Relaxed point defects in Ge8Se7S (P-1)

Each is one defect in a periodic cell, named by the atoms that it adds and removes. Nearby atoms may have rearranged, and its site needn't be the most stable one. Unless it was free, the lattice is the bulk crystal's, which may come from another functional.

V in place of one Ge atom (Ge47S6Se42V, charge -1, atomic moments summing to 1.9 μB), relaxed in r2SCAN+rVV10:
96
Lattice="-0.8652 -5.871 10.9001 -1.4199 9.7023 10.9133 -12.9296 -7.7622 0.0018" pbc="T T T"
Ge -4.334 -1.928 1.233
Ge -10.88 -5.788 1.267
Ge -1.032 0.042 1.345
Se -7.249 -4.374 3.096
Se -4.033 -2.505 3.739
Se -10.48 -6.316 3.772
Se -0.761 -0.552 3.85
Ge -7.943 -6.651 3.934
Ge -10.256 -3.026 3.977
Ge -7.06 -1.117 3.987
Ge -0.586 2.815 4.034
Ge -3.844 0.913 4.087
Ge -2.574 -4.857 6.814
Ge -11.381 -4.804 6.825
Ge -8.176 -2.871 6.829
Ge -1.668 1.005 6.807
Ge -12.244 -10.661 6.89
Ge -5.818 -6.819 6.874
Ge -4.958 -0.897 6.854
Ge -9.082 -8.644 6.984
Se -12.098 -7.255 7.096
Se -8.887 -5.324 7.086
Se -5.677 -3.357 7.052
Se -11.249 -1.408 7.086
Se -2.453 -1.415 7.076
Se -7.986 0.468 7.071
Se -4.719 2.441 7.058
Se -1.536 4.431 7.086
S -5.232 -0.433 9.232
Se -6.115 -6.265 9.339
Se -2.883 -4.351 9.313
Se -11.689 -4.312 9.312
Se -8.451 -2.4 9.318
S -14.023 -0.438 9.278
Se -1.974 1.467 9.308
Se -7.434 3.241 9.305
Se -12.602 -10.155 9.352
S -9.431 -8.091 9.385
Se -10.755 1.483 9.385
Se -4.337 5.335 9.394
Ge -11.873 -7.701 9.624
Ge -8.623 -5.762 9.626
Ge -5.376 -3.832 9.566
Ge -10.955 -1.856 9.587
Ge -2.175 -1.912 9.58
Ge -7.615 0.012 9.571
Ge -4.493 1.877 9.559
Ge -1.28 3.929 9.583
V -8.633 -9.414 11.405
Ge -13.95 -7.839 12.259
Ge -10.699 -5.836 12.292
Ge -7.585 -3.972 12.259
Ge -13.054 -2.027 12.286
Ge -4.265 -2.02 12.258
Ge -9.813 -0.157 12.278
Ge -6.519 1.839 12.306
Ge -3.394 3.768 12.265
Se -11.024 -9.236 12.367
Se -7.66 -7.23 12.368
Se -4.4 -5.378 12.49
Se -6.773 -1.539 12.519
Se -12.315 0.403 12.526
Se -9.056 2.248 12.468
S -5.766 4.151 12.531
Se -2.623 6.22 12.509
Se -13.214 -5.4 12.554
S -9.963 -3.534 12.619
S -1.203 -3.525 12.558
Se -3.533 0.418 12.551
Se -13.649 -8.385 14.75
Se -3.956 -2.526 14.748
Se -10.417 -6.441 14.752
Se -7.207 -4.496 14.751
Se -12.753 -2.514 14.791
Se -9.537 -0.608 14.793
Se -6.317 1.358 14.824
Se -3.094 3.319 14.782
Ge -6.327 4.792 14.793
Ge -10.253 -3.06 14.991
Ge -7.033 -1.092 15.012
Ge -12.596 0.944 15.01
Ge -2.968 6.715 14.986
Ge -13.531 -4.941 15.058
Ge -3.816 0.876 15.06
Ge -8.078 -2.993 17.659
Ge -14.613 -6.755 17.802
Ge -11.362 -4.836 17.809
Ge -4.908 -0.947 17.816
Se -14.419 -3.391 18.02
Se -4.73 2.41 18.029
Se -11.161 -1.369 18.213
Se -8.062 0.482 18.227
Ge -14.114 -4.011 20.526
Ge -4.357 1.842 20.531
Ge -10.61 -1.788 20.66
Ge -7.963 -0.201 20.673

V in place of one Ge atom (Ge47S6Se42V, atomic moments summing to 2.5 μB), relaxed in r2SCAN+rVV10:
96
Lattice="-0.8652 -5.871 10.9001 -1.4199 9.7023 10.9133 -12.9296 -7.7622 0.0018" pbc="T T T"
Ge -10.884 -5.792 1.309
Ge -4.322 -1.913 1.285
Ge -1.03 0.055 1.363
Se -7.238 -4.383 3.148
Se -10.477 -6.307 3.796
Se -4.029 -2.488 3.766
Se -0.759 -0.539 3.854
Ge -7.938 -6.664 3.957
Ge -10.262 -3.009 3.988
Ge -7.065 -1.102 3.997
Ge -0.587 2.833 4.048
Ge -3.848 0.925 4.102
Ge -12.273 -10.639 6.846
Ge -5.82 -6.778 6.825
Ge -11.369 -4.827 6.807
Ge -2.581 -4.834 6.79
Ge -8.177 -2.889 6.828
Ge -4.948 -0.897 6.845
Ge -1.639 0.998 6.805
Ge -9.063 -8.687 6.989
Se -5.676 -3.352 7.05
Se -12.066 -7.263 7.121
Se -8.886 -5.341 7.095
Se -2.445 -1.412 7.08
Se -7.988 0.47 7.082
Se -4.714 2.447 7.072
Se -11.278 -1.343 7.153
Se -1.573 4.492 7.153
S -5.223 -0.443 9.231
Se -12.591 -10.176 9.332
Se -6.099 -6.277 9.316
Se -11.677 -4.322 9.314
Se -2.88 -4.344 9.3
Se -8.439 -2.415 9.328
S -14.069 -0.352 9.309
Se -1.962 1.461 9.312
Se -7.478 3.325 9.253
S -9.372 -8.17 9.392
Se -10.766 1.569 9.394
Se -4.391 5.392 9.405
Ge -8.595 -5.814 9.639
Ge -5.377 -3.837 9.564
Ge -10.936 -1.899 9.637
Ge -2.16 -1.909 9.588
Ge -7.598 -0.005 9.584
Ge -4.482 1.855 9.575
Ge -1.243 3.9 9.637
Ge -11.818 -7.757 9.66
V -8.595 -9.472 11.442
Ge -13.946 -7.838 12.266
Ge -10.697 -5.836 12.302
Ge -7.585 -3.961 12.262
Ge -13.063 -2.005 12.282
Ge -4.264 -2.011 12.267
Ge -9.815 -0.139 12.283
Ge -6.521 1.867 12.295
Ge -3.396 3.784 12.276
Se -11.004 -9.245 12.379
Se -7.656 -7.246 12.38
Se -13.213 -5.397 12.548
Se -4.399 -5.371 12.503
Se -6.772 -1.529 12.514
Se -12.316 0.42 12.531
Se -3.53 0.426 12.539
Se -9.059 2.269 12.474
S -5.768 4.178 12.532
Se -2.63 6.237 12.511
S -9.964 -3.527 12.611
S -1.197 -3.514 12.57
Se -13.65 -8.369 14.761
Se -10.422 -6.427 14.768
Se -7.21 -4.484 14.756
Se -12.754 -2.508 14.78
Se -3.957 -2.516 14.758
Se -9.536 -0.597 14.786
Se -6.315 1.377 14.807
Se -3.093 3.325 14.781
Ge -6.308 4.796 14.811
Ge -13.527 -4.934 15.046
Ge -10.255 -3.049 14.98
Ge -7.035 -1.072 15.005
Ge -12.596 0.948 15.016
Ge -3.816 0.883 15.044
Ge -2.96 6.725 14.989
Ge -8.067 -3.002 17.616
Ge -14.644 -6.696 17.839
Ge -11.343 -4.816 17.775
Ge -4.928 -0.95 17.784
Se -14.426 -3.374 18.002
Se -4.737 2.428 18.008
Se -11.198 -1.413 18.122
Se -8.005 0.499 18.131
Ge -14.196 -3.907 20.521
Ge -4.399 1.973 20.524
Ge -10.763 -1.955 20.566
Ge -7.732 -0.141 20.575

V in place of one Ge atom (Ge47S6Se42V, charge +2, atomic moments summing to 1.1 μB), loosely relaxed in r2SCAN+rVV10:
96
Lattice="-0.8652 -5.871 10.9001 -1.4199 9.7023 10.9133 -12.9296 -7.7622 0.0018" pbc="T T T"
Ge -10.862 -5.87 1.303
Ge -7.543 -3.953 1.294
Ge -4.283 -2.005 1.281
Ge -1.039 0.037 1.308
Se -10.496 -6.37 3.811
Se -7.229 -4.428 3.801
Se -4.025 -2.489 3.784
Se -0.788 -0.54 3.809
Ge -7.069 -1.046 4.043
Ge -0.586 2.789 4.039
Ge -10.312 -2.992 4.073
Ge -3.866 0.867 4.058
Ge -12.288 -10.661 6.784
Ge -5.791 -6.762 6.766
Ge -2.555 -4.853 6.761
Ge -11.374 -4.847 6.769
Ge -8.197 -2.843 6.828
Ge -1.697 1.071 6.821
Ge -9.073 -8.666 6.85
Se -2.707 -1.219 7.034
Se -12.135 -7.26 7.068
Se -8.887 -5.303 7.059
Se -5.71 -3.047 7.061
Se -11.266 -1.41 7.089
Se -7.758 0.399 7.095
Se -1.502 4.434 7.102
V -5.183 -0.507 7.191
Se -4.746 2.256 7.161
S -9.365 -8.19 9.216
Se -6.097 -6.242 9.249
Se -2.903 -4.293 9.248
S -14.033 -0.409 9.233
Se -12.628 -10.15 9.267
Se -11.68 -4.33 9.284
Se -10.727 1.449 9.258
Se -7.537 3.428 9.301
Se -4.309 5.33 9.26
Se -8.483 -2.396 9.35
Se -1.95 1.506 9.355
Ge -5.4 -3.795 9.498
Ge -2.19 -1.861 9.483
S -5.237 -0.37 9.477
Ge -11.751 -7.757 9.569
Ge -8.623 -5.889 9.557
Ge -10.978 -1.906 9.609
Ge -1.225 3.938 9.621
Ge -7.674 -0.01 9.652
Ge -4.436 1.935 9.736
Ge -13.963 -7.865 12.232
Ge -10.7 -5.825 12.238
Ge -7.602 -3.946 12.204
Ge -13.082 -2.035 12.225
Ge -9.831 -0.056 12.237
Ge -4.276 -2.065 12.257
Ge -6.583 1.964 12.281
Ge -3.483 3.812 12.276
Se -7.651 -7.395 12.449
Se -10.905 -9.329 12.468
Se -13.22 -5.426 12.531
Se -4.421 -5.427 12.47
Se -6.776 -1.544 12.518
Se -12.339 0.399 12.494
Se -3.529 0.373 12.55
Se -9.101 2.379 12.527
Se -2.648 6.22 12.511
S -9.982 -3.521 12.573
S -1.176 -3.54 12.56
S -5.845 4.259 12.616
Se -13.668 -8.392 14.718
Se -10.425 -6.428 14.738
Se -7.221 -4.469 14.696
Se -12.767 -2.533 14.72
Se -9.558 -0.59 14.724
Se -3.96 -2.586 14.756
Se -6.332 1.378 14.767
Se -3.089 3.298 14.765
Ge -10.262 -3.04 14.939
Ge -13.519 -4.945 15.015
Ge -7.074 -1.068 15.008
Ge -12.648 0.901 15
Ge -3.847 0.871 15.039
Ge -9.423 2.858 15.019
Ge -6.157 4.78 14.984
Ge -2.969 6.745 15.009
Ge -11.318 -4.938 17.667
Ge -8.051 -2.986 17.72
Ge -4.818 -1.062 17.664
Ge -14.635 -6.73 17.756
Se -14.403 -3.412 17.966
Se -11.22 -1.413 17.983
Se -7.992 0.535 17.992
Se -4.716 2.414 17.975
Ge -14.136 -3.993 20.476
Ge -10.907 -1.967 20.468
Ge -7.655 -0.014 20.478
Ge -4.353 1.885 20.479

V in place of one Ge atom (Ge47S6Se42V, charge -3, atomic moments summing to 2.1 μB), loosely relaxed in r2SCAN+rVV10:
96
Lattice="-0.8652 -5.871 10.9001 -1.4199 9.7023 10.9133 -12.9296 -7.7622 0.0018" pbc="T T T"
Ge -10.841 -5.869 1.32
Ge -7.529 -3.962 1.271
Ge -4.293 -2.018 1.276
Ge -1.039 0.026 1.321
Se -10.48 -6.361 3.846
Se -7.21 -4.427 3.807
Se -3.996 -2.508 3.773
Se -0.778 -0.55 3.83
Ge -10.253 -2.987 4.117
Ge -7.033 -1.024 4.145
Ge -3.911 0.872 4.107
Ge -0.579 2.785 4.052
Ge -12.284 -10.63 6.782
Ge -9.115 -8.637 6.831
Ge -5.851 -6.746 6.765
Ge -11.383 -4.825 6.759
Ge -2.58 -4.836 6.767
Ge -8.202 -2.811 6.777
Ge -1.703 1.047 6.824
Se -8.891 -5.301 7.03
Se -5.71 -3.11 7.006
Se -2.628 -1.277 7.026
V -5.137 -0.56 7.002
Se -12.123 -7.265 7.061
Se -11.229 -1.443 7.09
Se -7.837 0.412 7.137
Se -4.784 2.299 7.148
Se -1.516 4.411 7.076
S -9.367 -8.163 9.231
S -14.04 -0.414 9.221
Se -12.629 -10.146 9.283
Se -6.13 -6.211 9.259
Se -11.677 -4.341 9.309
Se -2.933 -4.287 9.252
Se -10.744 1.461 9.261
Se -7.567 3.461 9.306
Se -4.327 5.332 9.277
Se -8.445 -2.409 9.366
S -5.263 -0.38 9.379
Se -1.983 1.491 9.354
Ge -5.447 -3.733 9.48
Ge -2.205 -1.844 9.494
Ge -11.753 -7.73 9.573
Ge -8.657 -5.824 9.555
Ge -10.932 -1.894 9.633
Ge -1.24 3.934 9.592
Ge -4.509 1.888 9.746
Ge -7.626 0.004 9.763
Ge -13.938 -7.866 12.239
Ge -10.673 -5.839 12.235
Ge -7.62 -3.963 12.169
Ge -4.289 -2.083 12.233
Ge -13.05 -2.044 12.237
Ge -9.818 -0.078 12.211
Ge -6.587 1.917 12.259
Ge -3.465 3.777 12.253
Se -10.897 -9.313 12.472
Se -7.647 -7.389 12.497
Se -13.204 -5.418 12.523
Se -4.424 -5.436 12.497
Se -6.779 -1.539 12.51
Se -12.336 0.407 12.496
Se -3.525 0.366 12.533
Se -9.099 2.377 12.517
Se -2.629 6.223 12.483
S -9.992 -3.517 12.568
S -1.168 -3.536 12.563
S -5.832 4.226 12.597
Se -13.647 -8.387 14.745
Se -7.243 -4.411 14.715
Se -10.403 -6.408 14.787
Se -3.964 -2.576 14.751
Se -12.751 -2.534 14.76
Se -9.549 -0.592 14.755
Se -6.328 1.377 14.768
Se -3.088 3.295 14.769
Ge -13.5 -4.96 15.02
Ge -10.229 -3.053 14.975
Ge -12.619 0.897 15.021
Ge -3.841 0.866 15.043
Ge -9.383 2.852 15.046
Ge -6.139 4.75 14.992
Ge -2.93 6.711 14.983
Ge -7.076 -1.095 15.058
Ge -11.248 -4.949 17.612
Ge -14.594 -6.755 17.739
Ge -8.119 -2.977 17.682
Ge -4.874 -1.078 17.67
Se -14.429 -3.398 17.957
Se -11.227 -1.41 17.988
Se -8.022 0.538 17.96
Se -4.741 2.424 17.955
Ge -14.131 -3.98 20.453
Ge -10.937 -1.943 20.501
Ge -7.696 0.023 20.477
Ge -4.363 1.897 20.452

V in place of one Ge atom (Ge47S6Se42V, charge -2, atomic moments summing to 1.5 μB), loosely relaxed in r2SCAN+rVV10:
96
Lattice="-0.8652 -5.871 10.9001 -1.4199 9.7023 10.9133 -12.9296 -7.7622 0.0018" pbc="T T T"
Ge -10.872 -5.837 1.368
Ge -7.525 -3.88 1.406
Ge -4.285 -2.006 1.41
Ge -1.085 0.042 1.416
Se -10.488 -6.367 3.858
Se -7.216 -4.472 3.865
Se -3.896 -2.635 3.924
Se -0.743 -0.598 3.878
Ge -10.34 -2.846 4.143
Ge -0.651 2.841 4.109
Ge -6.787 -0.807 4.341
Ge -4.16 0.81 4.315
V -4.711 -1.258 6.059
Ge -8.101 -2.948 6.699
Ge -1.63 0.907 6.725
Ge -12.294 -10.634 6.837
Ge -5.827 -6.741 6.841
Ge -11.375 -4.834 6.777
Ge -9.072 -8.663 6.915
Ge -2.597 -4.812 6.861
Se -5.646 -3.494 6.95
Se -8.899 -5.36 7.046
Se -2.309 -1.511 6.968
Se -8.073 0.641 7.011
Se -4.811 2.581 7.001
Se -12.057 -7.272 7.077
Se -11.271 -1.355 7.09
Se -1.551 4.459 7.088
S -5.202 -0.469 8.519
Se -8.396 -2.407 9.216
Se -1.986 1.428 9.219
S -9.352 -8.19 9.299
Se -11.675 -4.33 9.293
Se -2.909 -4.317 9.35
S -14.046 -0.389 9.264
Se -10.798 1.508 9.339
Se -4.314 5.394 9.334
Se -12.585 -10.163 9.355
Se -6.124 -6.263 9.367
Ge -7.412 -0.03 9.374
Ge -4.543 1.684 9.367
Se -7.557 3.463 9.358
Ge -5.418 -3.77 9.47
Ge -2.185 -1.858 9.494
Ge -11.75 -7.753 9.593
Ge -8.644 -5.858 9.569
Ge -10.891 -1.899 9.569
Ge -1.27 3.874 9.568
Ge -13.986 -7.867 12.217
Ge -7.625 -3.911 12.166
Ge -13.078 -2.043 12.215
Ge -9.827 -0.064 12.224
Ge -6.58 1.966 12.237
Ge -10.712 -5.853 12.306
Ge -4.252 -2.111 12.303
Ge -3.487 3.805 12.258
Se -6.753 -1.508 12.431
Se -3.56 0.366 12.445
Se -10.9 -9.283 12.54
Se -13.263 -5.413 12.453
S -10.003 -3.502 12.522
Se -12.339 0.4 12.504
Se -9.107 2.386 12.521
Se -2.64 6.23 12.508
S -1.195 -3.528 12.625
S -5.862 4.279 12.624
Se -7.586 -7.339 12.748
Se -4.476 -5.473 12.731
Se -13.72 -8.342 14.733
Se -7.343 -4.259 14.727
Se -12.76 -2.551 14.716
Se -9.536 -0.6 14.715
Se -6.324 1.37 14.743
Se -3.089 3.278 14.731
Se -10.482 -6.315 14.798
Se -3.996 -2.549 14.806
Ge -10.259 -3.06 14.913
Ge -13.488 -5 14.967
Ge -7.043 -1.064 14.953
Ge -3.833 0.836 14.979
Ge -12.593 0.88 15.029
Ge -9.417 2.815 15.039
Ge -6.145 4.627 15.032
Ge -2.791 6.626 15.054
Ge -11.429 -4.773 17.719
Ge -8.184 -2.79 17.719
Ge -4.904 -0.881 17.707
Ge -14.634 -6.726 17.776
Se -14.452 -3.37 18.006
Se -11.209 -1.411 18.039
Se -7.988 0.529 18.029
Se -4.75 2.456 18.007
Ge -14.186 -3.948 20.503
Ge -10.926 -1.917 20.532
Ge -7.679 0.033 20.518
Ge -4.365 1.942 20.505

V in place of one Ge atom (Ge47S6Se42V, charge +1, atomic moments summing to 1.8 μB), relaxed in HSE06:
96
Lattice="-0.8652 -5.871 10.9001 -1.4199 9.7023 10.9133 -12.9296 -7.7622 0.0018" pbc="T T T"
Ge -10.869 -5.846 1.337
Ge -7.553 -3.938 1.311
Ge -4.297 -1.975 1.268
Ge -1.047 0.061 1.323
Se -4.024 -2.492 3.747
Se -10.505 -6.358 3.828
Se -7.233 -4.415 3.802
Se -0.797 -0.539 3.801
Ge -7.076 -1.035 4.034
Ge -3.873 0.874 4.037
Ge -10.319 -2.979 4.074
Ge -0.58 2.8 4.053
Ge -12.271 -10.67 6.787
Ge -5.781 -6.791 6.766
Ge -11.365 -4.844 6.777
Ge -8.208 -2.802 6.842
Ge -1.693 1.065 6.845
Ge -9.075 -8.658 6.855
Se -8.863 -5.276 7.047
Se -5.69 -2.984 7.04
Se -12.131 -7.261 7.06
Se -11.243 -1.442 7.081
Se -2.685 -1.236 7.058
Se -4.756 2.189 7.143
Se -1.483 4.411 7.092
V -5.136 -0.52 7.237
Se -7.783 0.404 7.173
S -9.358 -8.189 9.209
Se -6.085 -6.224 9.236
Se -2.902 -4.305 9.239
S -14.011 -0.451 9.224
Se -12.624 -10.166 9.263
Se -11.671 -4.348 9.294
Se -10.729 1.438 9.256
Se -7.539 3.411 9.292
Se -4.292 5.286 9.25
Se -8.471 -2.43 9.368
Se -1.942 1.481 9.368
Ge -11.747 -7.767 9.54
Ge -8.618 -5.882 9.525
Ge -5.384 -3.779 9.477
Ge -2.184 -1.87 9.501
S -5.259 -0.415 9.492
Ge -10.963 -1.918 9.595
Ge -1.222 3.924 9.609
Ge -7.674 -0.038 9.744
Ge -4.431 1.883 9.7
Ge -13.961 -7.84 12.241
Ge -7.619 -3.934 12.218
Ge -13.077 -2.024 12.244
Ge -9.854 -0.033 12.245
Ge -10.714 -5.801 12.254
Ge -4.276 -2.053 12.294
Ge -6.607 1.973 12.286
Ge -3.476 3.809 12.28
Se -7.667 -7.369 12.45
Se -10.912 -9.301 12.471
Se -13.232 -5.398 12.528
Se -4.435 -5.4 12.462
Se -6.781 -1.53 12.51
Se -12.356 0.425 12.495
Se -9.117 2.401 12.521
Se -2.653 6.224 12.476
S -9.99 -3.499 12.575
S -1.182 -3.52 12.575
Se -3.537 0.386 12.551
S -5.848 4.263 12.588
Se -13.678 -8.376 14.719
Se -10.429 -6.411 14.746
Se -7.234 -4.463 14.695
Se -12.775 -2.516 14.735
Se -9.577 -0.574 14.724
Se -3.964 -2.58 14.78
Se -6.345 1.392 14.765
Se -3.105 3.31 14.766
Ge -10.272 -3.027 14.937
Ge -6.16 4.778 14.94
Ge -13.528 -4.932 15.009
Ge -7.094 -1.047 14.995
Ge -12.656 0.911 15
Ge -3.86 0.89 15.037
Ge -9.427 2.871 15.017
Ge -2.967 6.74 14.965
Ge -11.266 -4.967 17.668
Ge -8.07 -3.015 17.721
Ge -4.803 -1.092 17.661
Ge -3.968 4.819 17.675
Ge -14.609 -6.746 17.753
Se -14.405 -3.415 17.969
Se -11.204 -1.409 17.993
Se -7.993 0.519 17.985
Se -4.707 2.383 17.965
Ge -14.125 -4.027 20.457
Ge -10.911 -1.984 20.465
Ge -7.642 -0.034 20.454
Ge -4.332 1.841 20.455

V in place of one Ge atom (Ge47S6Se42V, atomic moments summing to 2.6 μB), relaxed in HSE06:
96
Lattice="-0.8652 -5.871 10.9001 -1.4199 9.7023 10.9133 -12.9296 -7.7622 0.0018" pbc="T T T"
Ge -10.873 -5.844 1.335
Ge -7.553 -3.933 1.306
Ge -4.295 -1.972 1.284
Ge -1.048 0.055 1.328
Se -10.501 -6.355 3.826
Se -7.24 -4.424 3.795
Se -4.027 -2.494 3.769
Se -0.795 -0.522 3.813
Ge -10.323 -2.979 4.083
Ge -7.078 -1.022 4.056
Ge -3.879 0.902 4.059
Ge -0.591 2.808 4.054
Ge -12.277 -10.653 6.802
Ge -5.795 -6.779 6.788
Ge -2.564 -4.856 6.776
Ge -11.365 -4.848 6.791
Ge -8.153 -2.851 6.844
Ge -1.696 1.017 6.845
Ge -9.075 -8.662 6.859
Se -8.874 -5.309 7.046
Se -5.684 -3.161 7.021
Se -2.583 -1.305 7.024
Se -12.117 -7.263 7.06
Se -11.24 -1.444 7.083
V -5.108 -0.601 7.06
Se -1.492 4.403 7.098
Se -7.811 0.434 7.177
Se -4.761 2.271 7.181
S -9.36 -8.198 9.215
S -14.02 -0.435 9.223
Se -12.615 -10.169 9.281
Se -6.092 -6.259 9.264
Se -11.666 -4.356 9.302
Se -2.9 -4.313 9.253
Se -10.746 1.445 9.259
Se -7.549 3.423 9.306
Se -4.294 5.319 9.271
Se -8.439 -2.427 9.36
S -5.263 -0.383 9.448
Se -1.963 1.461 9.358
Ge -11.751 -7.77 9.537
Ge -8.617 -5.891 9.523
Ge -5.4 -3.79 9.461
Ge -2.19 -1.866 9.473
Ge -10.928 -1.928 9.586
Ge -1.231 3.89 9.603
Ge -7.615 -0.017 9.748
Ge -4.481 1.865 9.745
Ge -13.968 -7.834 12.227
Ge -7.619 -3.923 12.206
Ge -13.089 -2.008 12.243
Ge -4.291 -2.029 12.24
Ge -9.853 -0.039 12.23
Ge -10.714 -5.8 12.256
Ge -6.594 1.976 12.274
Ge -3.468 3.825 12.267
Se -10.911 -9.299 12.477
Se -7.668 -7.366 12.469
Se -13.23 -5.397 12.527
Se -4.433 -5.402 12.485
Se -6.789 -1.517 12.507
Se -12.355 0.432 12.502
Se -3.539 0.401 12.541
Se -9.111 2.393 12.513
Se -2.657 6.246 12.502
S -9.992 -3.499 12.578
S -1.183 -3.523 12.579
S -5.843 4.263 12.597
Se -13.679 -8.37 14.713
Se -7.24 -4.451 14.694
Se -3.968 -2.565 14.744
Se -12.776 -2.512 14.733
Se -9.574 -0.576 14.721
Se -10.43 -6.411 14.752
Se -6.339 1.388 14.756
Se -3.104 3.319 14.764
Ge -10.276 -3.024 14.944
Ge -13.533 -4.928 15.013
Ge -7.091 -1.047 15
Ge -12.657 0.917 15.004
Ge -3.851 0.897 15.036
Ge -9.425 2.862 15.009
Ge -6.166 4.776 14.959
Ge -2.965 6.756 14.996
Ge -11.248 -4.96 17.67
Ge -8.068 -2.995 17.727
Ge -4.834 -1.104 17.681
Ge -14.606 -6.762 17.761
Se -14.417 -3.399 17.964
Se -11.207 -1.409 17.996
Se -7.996 0.52 17.988
Se -4.714 2.406 17.965
Ge -14.136 -4.009 20.442
Ge -4.342 1.871 20.445
Ge -10.919 -1.982 20.467
Ge -7.646 -0.024 20.457

V in place of one Ge atom (Ge47S6Se42V, charge +3), relaxed in HSE06:
96
Lattice="-0.8652 -5.871 10.9001 -1.4199 9.7023 10.9133 -12.9296 -7.7622 0.0018" pbc="T T T"
Ge -10.865 -5.848 1.332
Ge -7.552 -3.948 1.306
Ge -4.297 -1.983 1.253
Ge -1.037 0.058 1.303
Se -4.019 -2.472 3.742
Se -10.507 -6.35 3.821
Se -7.228 -4.396 3.808
Se -0.799 -0.555 3.777
Ge -7.063 -1.074 3.986
Ge -3.842 0.848 3.992
Ge -0.586 2.803 4.042
Ge -8.009 -6.813 4.109
Ge -10.311 -2.967 4.058
Ge -9.077 -8.668 6.844
Ge -11.381 -4.825 6.753
Ge -8.286 -2.774 6.885
Ge -1.712 1.202 6.887
Se -12.188 -7.238 7.048
Se -8.871 -5.244 7.046
Se -5.723 -2.726 7.122
Se -11.246 -1.432 7.072
Se -2.951 -1.033 7.075
Se -7.653 0.252 7.122
Se -1.49 4.406 7.084
Se -4.684 2.086 7.19
V -5.25 -0.396 7.511
Se -12.667 -10.137 9.216
S -9.38 -8.175 9.189
Se -6.091 -6.227 9.192
Se -2.901 -4.279 9.162
S -13.996 -0.475 9.229
Se -10.692 1.408 9.218
Se -4.281 5.259 9.225
Se -11.681 -4.328 9.277
Se -7.505 3.357 9.266
Se -8.529 -2.436 9.401
Se -1.905 1.529 9.416
Ge -11.765 -7.75 9.538
Ge -8.629 -5.882 9.538
Ge -5.36 -3.829 9.523
Ge -2.205 -1.871 9.483
Ge -11.026 -1.904 9.616
S -5.258 -0.381 9.617
Ge -1.204 3.985 9.624
Ge -7.807 -0.059 9.698
Ge -4.344 1.995 9.766
Ge -7.603 -3.952 12.248
Ge -13.059 -2.046 12.243
Ge -9.831 -0.016 12.237
Ge -13.959 -7.855 12.251
Ge -10.711 -5.812 12.253
Ge -4.271 -2.065 12.324
Ge -6.597 1.962 12.327
Ge -3.493 3.79 12.298
Se -7.665 -7.377 12.401
Se -4.423 -5.399 12.407
Se -2.648 6.189 12.45
Se -10.912 -9.309 12.469
Se -13.233 -5.413 12.54
Se -6.771 -1.543 12.539
Se -12.331 0.406 12.465
Se -9.104 2.409 12.529
S -9.979 -3.509 12.579
S -1.181 -3.528 12.574
Se -3.536 0.378 12.564
S -5.848 4.254 12.603
Se -13.671 -8.379 14.718
Se -10.424 -6.405 14.737
Se -7.211 -4.494 14.709
Se -12.765 -2.521 14.738
Se -9.58 -0.562 14.696
Se -3.968 -2.577 14.782
Se -6.343 1.38 14.8
Se -3.09 3.293 14.774
Ge -10.256 -3.018 14.925
Ge -6.159 4.805 14.94
Ge -2.967 6.731 14.921
Ge -13.507 -4.937 15.008
Ge -7.11 -1.056 15.008
Ge -12.652 0.916 14.969
Ge -3.859 0.871 15.04
Ge -11.409 -4.955 17.613
Ge -4.77 -1.011 17.628
Ge -7.175 2.872 17.632
Ge -3.911 4.734 17.583
Ge -7.995 -3.109 17.727
Ge -13.672 -1.007 17.658
Ge -14.623 -6.744 17.751
Se -14.351 -3.47 17.976
Se -11.194 -1.422 17.988
Se -7.995 0.494 17.983
Se -4.679 2.328 17.972
Ge -7.635 -0.07 20.449
Ge -14.098 -4.062 20.499
Ge -10.877 -2.012 20.459
Ge -4.313 1.816 20.489
